Relaxed structures: Pnma ScAlO3(100) on I4/mmm Ba2HfS4(001)

2 cells of ScAlO3(100) on 3 of Ba2HfS4(001), with [001] along [010]; the film is strained by +2.8% and −0.1% in the plane and −0.7% along its normal. The learned potential PET-MAD placed the film on the substrate, for up to three pairs of terminations. DFT then relaxed up to 6 Å on each side of the interface, with the rest of the substrate held and the rest of the film rigid, and the same atoms of each slab alone.

The interface (28 Al, 18 Ba, 9 Hf, 84 O, 36 S and 28 Sc atoms), relaxed in r2SCAN+rVV10:
203
Lattice="4.9221 0 0 0 14.7663 0 0 0 53.76" pbc="T T F"
S 4.919 4.919 6.856
S 4.919 9.841 6.856
S 4.919 14.763 6.856
Ba 2.464 2.459 7.274
Ba 2.464 7.381 7.274
Ba 2.464 12.303 7.274
S 0.004 2.459 9.415
Hf 0.001 4.92 9.375
S 2.462 4.919 9.415
S 0.004 7.381 9.415
Hf 0.001 9.842 9.375
S 2.462 9.841 9.415
S 0.004 12.303 9.415
Hf 0.001 14.764 9.375
S 2.462 14.764 9.415
Ba 2.461 2.461 11.649
Ba 2.461 7.383 11.649
Ba 2.461 12.305 11.649
S 0 0 11.968
S 0 4.922 11.968
S 0 9.844 11.968
S 2.461 2.461 14.723
S 2.461 7.383 14.723
S 2.461 12.305 14.723
Ba 0 0 15.042
Ba 0 4.922 15.042
Ba 0 9.844 15.042
S 2.461 0 17.28
S 0 2.461 17.28
Hf 2.461 2.461 17.28
S 2.461 4.922 17.28
S 0 7.383 17.28
Hf 2.461 7.383 17.28
S 2.461 9.844 17.28
S 0 12.305 17.28
Hf 2.461 12.305 17.28
Ba 0 0 19.518
Ba 0 4.922 19.518
Ba 0 9.844 19.518
S 2.461 2.461 19.837
S 2.461 7.383 19.837
S 2.461 12.305 19.837
S 0 0 22.592
S 0 4.922 22.592
S 0 9.844 22.592
Ba 2.461 2.461 22.911
Ba 2.461 7.383 22.911
Ba 2.461 12.305 22.911
S 2.466 -0.001 24.968
S 4.912 2.463 24.994
S 4.912 12.302 24.994
Hf 0.011 -0.001 25.092
Hf 0.005 4.892 25.185
S 2.464 4.95 25.224
S 2.464 9.814 25.225
Hf 0.005 9.873 25.186
S 4.881 7.382 25.432
Ba 2.493 2.242 27.187
Ba 2.494 12.521 27.187
S 0.024 -0.001 27.536
Ba 2.35 7.38 27.637
S 0.113 4.396 27.86
S 0.113 10.367 27.86
O 3.011 1.683 29.631
O 3.011 13.074 29.631
O 3.019 5.875 29.676
O 3.019 8.883 29.675
Sc 3.882 3.839 30.172
O 0.859 7.379 30.212
Sc 3.882 10.918 30.172
O 0.98 14.761 30.393
Sc 3.914 14.762 30.504
Al 1.527 5.659 30.649
Al 1.527 9.098 30.65
Al 1.563 1.749 30.706
O 1.948 3.751 30.714
O 1.948 11.006 30.714
Al 1.563 13.007 30.706
Sc 3.859 7.379 30.85
O 4.908 2.349 31.462
O 4.886 5.126 31.505
O 4.886 9.63 31.504
O 4.908 12.408 31.463
O 2.404 1.443 32.228
O 2.407 6.005 32.198
O 2.407 8.751 32.198
O 2.403 13.314 32.229
Sc 1.374 3.688 32.784
Sc 1.374 11.068 32.785
O 4.553 14.761 32.819
O 4.56 7.378 32.898
Al 3.973 1.804 33.091
Al 3.953 5.552 33.138
Al 3.953 9.204 33.138
Al 3.973 12.953 33.091
O 3.368 3.706 33.33
O 3.368 11.05 33.331
Sc 1.604 7.378 33.532
Sc 1.605 14.762 33.507
O 0.523 2.312 34.148
O 0.522 12.445 34.149
O 0.533 5.065 34.158
O 0.533 9.691 34.157
O 2.998 1.364 34.698
O 2.998 6.009 34.699
O 2.998 8.748 34.698
O 2.998 13.392 34.699
Sc 4.081 3.686 35.38
Sc 4.081 11.069 35.38
O 0.895 7.378 35.498
O 0.895 14.762 35.498
Al 1.495 1.841 35.728
Al 1.496 5.532 35.728
Al 1.495 9.224 35.728
Al 1.496 12.915 35.728
O 2.097 3.687 35.959
O 2.097 11.07 35.959
Sc 3.833 7.378 36.077
Sc 3.833 14.761 36.077
O 4.916 2.315 36.757
O 4.914 5.057 36.758
O 4.916 9.698 36.757
O 4.914 12.44 36.758
O 2.455 1.365 37.29
O 2.453 6.006 37.292
O 2.455 8.749 37.29
O 2.453 13.39 37.292
Sc 1.372 3.687 37.972
Sc 1.372 11.07 37.972
O 4.557 7.378 38.09
O 4.557 14.761 38.09
Al 3.957 1.84 38.321
Al 3.956 5.533 38.321
Al 3.957 9.223 38.321
Al 3.956 12.916 38.321
O 3.356 3.686 38.552
O 3.356 11.07 38.552
Sc 1.619 7.378 38.67
Sc 1.619 14.762 38.67
O 0.538 2.315 39.349
O 0.538 9.699 39.349
O 0.537 5.056 39.352
O 0.537 12.44 39.352
O 2.998 1.364 39.883
O 2.998 6.009 39.883
O 2.998 8.748 39.883
O 2.998 13.392 39.883
Sc 4.081 3.686 40.564
Sc 4.081 11.069 40.564
O 0.895 7.378 40.683
O 0.895 14.762 40.683
Al 1.495 1.841 40.913
Al 1.496 5.532 40.913
Al 1.495 9.224 40.913
Al 1.496 12.915 40.913
O 2.097 3.687 41.144
O 2.097 11.07 41.144
Sc 3.833 7.378 41.262
Sc 3.833 14.761 41.262
O 4.916 2.315 41.942
O 4.914 5.057 41.943
O 4.916 9.698 41.942
O 4.914 12.44 41.943
O 2.473 1.367 42.47
O 2.472 6.007 42.471
O 2.473 8.75 42.47
O 2.472 13.39 42.471
Sc 1.379 3.687 43.127
Sc 1.379 11.07 43.127
O 4.551 7.378 43.351
O 4.551 14.761 43.351
Al 3.944 1.883 43.521
Al 3.943 5.49 43.521
Al 3.944 9.266 43.521
Al 3.943 12.874 43.521
O 3.341 3.686 43.779
O 3.341 11.07 43.779
Sc 1.665 7.377 43.857
Sc 1.665 14.76 43.857
O 0.566 2.297 44.437
O 0.566 5.076 44.438
O 0.566 9.68 44.437
O 0.566 12.46 44.438
O 2.972 1.385 45.107
O 2.971 5.988 45.107
O 2.972 8.768 45.107
O 2.971 13.371 45.107
Al 1.407 1.971 45.981
Sc 4.016 3.687 45.967
Al 1.407 5.401 45.982
O 1.137 7.377 45.984
Al 1.407 9.354 45.981
Sc 4.016 11.07 45.967
Al 1.407 12.785 45.982
O 1.137 14.76 45.984
Sc 4.125 7.379 46.31
Sc 4.125 14.762 46.31
O 2.047 3.686 46.381
O 2.047 11.069 46.381
O 4.779 1.998 46.934
O 4.779 5.375 46.934
O 4.779 9.381 46.934
O 4.779 12.758 46.934

The strained slab of Pnma ScAlO3(100) alone (28 Al, 84 O and 28 Sc atoms), relaxed in r2SCAN+rVV10:
140
Lattice="4.9221 0 0 0 14.7663 0 0 0 30.24" pbc="T T F"
O 3.146 1.689 6.518
O 3.146 5.681 6.52
O 3.146 9.073 6.518
O 3.146 13.064 6.52
Sc 3.795 3.686 7.132
O 0.961 7.376 7.059
Sc 3.795 11.069 7.132
O 0.961 14.759 7.059
Al 1.594 1.71 7.458
O 1.855 3.685 7.456
Al 1.594 5.66 7.459
Sc 3.905 7.378 7.467
Al 1.594 9.093 7.458
O 1.855 11.068 7.456
Al 1.594 13.044 7.459
Sc 3.905 14.762 7.467
O 0.029 2.292 8.336
O 0.029 5.076 8.337
O 0.029 9.675 8.336
O 0.029 12.46 8.337
O 2.434 1.385 9.003
O 2.433 5.983 9.005
O 2.434 8.768 9.003
O 2.433 13.366 9.005
Sc 1.341 3.685 9.579
Sc 1.341 11.069 9.579
O 4.582 7.376 9.653
O 4.582 14.759 9.653
Al 3.98 1.796 9.918
Al 3.98 5.573 9.918
Al 3.98 9.179 9.918
Al 3.98 12.957 9.918
O 3.371 3.685 10.084
O 3.371 11.068 10.084
Sc 1.62 7.376 10.317
Sc 1.62 14.759 10.317
O 0.531 2.313 10.967
O 0.53 5.057 10.968
O 0.531 9.696 10.967
O 0.53 12.44 10.968
O 3.007 1.363 11.498
O 3.007 6.007 11.499
O 3.007 8.746 11.498
O 3.007 13.39 11.499
Sc 4.09 3.684 12.18
Sc 4.09 11.067 12.18
O 0.904 7.377 12.298
O 0.904 14.76 12.298
Al 1.504 1.839 12.528
Al 1.505 5.53 12.528
Al 1.504 9.222 12.528
Al 1.505 12.913 12.528
O 2.106 3.685 12.759
O 2.106 11.068 12.759
Sc 3.842 7.376 12.877
Sc 3.842 14.759 12.877
O 0.003 2.313 13.557
O 0.001 5.055 13.558
O 0.003 9.696 13.557
O 0.001 12.439 13.558
O 2.464 1.364 14.09
O 2.462 6.005 14.092
O 2.464 8.747 14.09
O 2.462 13.388 14.092
Sc 1.381 3.685 14.772
Sc 1.381 11.068 14.772
O 4.566 7.376 14.89
O 4.566 14.759 14.89
Al 3.966 1.838 15.121
Al 3.965 5.531 15.12
Al 3.966 9.221 15.121
Al 3.965 12.914 15.12
O 3.365 3.685 15.352
O 3.365 11.068 15.352
Sc 1.628 7.377 15.469
Sc 1.628 14.76 15.469
O 0.547 2.313 16.149
O 0.547 9.697 16.149
O 0.546 5.054 16.152
O 0.546 12.438 16.152
O 3.007 1.363 16.683
O 3.007 6.007 16.683
O 3.007 8.746 16.683
O 3.007 13.39 16.683
Sc 4.09 3.684 17.364
Sc 4.09 11.067 17.364
O 0.904 7.377 17.483
O 0.904 14.76 17.483
Al 1.504 1.839 17.713
Al 1.505 5.53 17.713
Al 1.504 9.222 17.713
Al 1.505 12.913 17.713
O 2.106 3.685 17.943
O 2.106 11.068 17.943
Sc 3.842 7.376 18.061
Sc 3.842 14.759 18.061
O 0.003 2.313 18.742
O 0.001 5.055 18.743
O 0.003 9.696 18.742
O 0.001 12.439 18.743
O 2.482 1.365 19.27
O 2.481 6.005 19.271
O 2.482 8.748 19.27
O 2.481 13.388 19.271
Sc 1.388 3.685 19.927
Sc 1.388 11.068 19.927
O 4.56 7.376 20.151
O 4.56 14.759 20.151
Al 3.953 1.881 20.321
Al 3.953 5.489 20.321
Al 3.953 9.264 20.321
Al 3.953 12.872 20.321
O 3.35 3.685 20.579
O 3.35 11.068 20.579
Sc 1.674 7.375 20.657
Sc 1.674 14.758 20.657
O 0.575 2.295 21.237
O 0.575 5.075 21.238
O 0.575 9.678 21.237
O 0.575 12.458 21.238
O 2.981 1.383 21.907
O 2.98 5.986 21.907
O 2.981 8.767 21.907
O 2.98 13.369 21.907
Al 1.416 1.969 22.781
Sc 4.025 3.685 22.767
Al 1.416 5.4 22.782
O 1.146 7.375 22.784
Al 1.416 9.352 22.781
Sc 4.025 11.068 22.767
Al 1.416 12.783 22.782
O 1.146 14.759 22.784
Sc 4.135 7.377 23.11
Sc 4.135 14.76 23.11
O 2.057 3.684 23.181
O 2.057 11.067 23.181
O 4.788 1.996 23.734
O 4.788 5.373 23.734
O 4.788 9.379 23.734
O 4.788 12.756 23.734
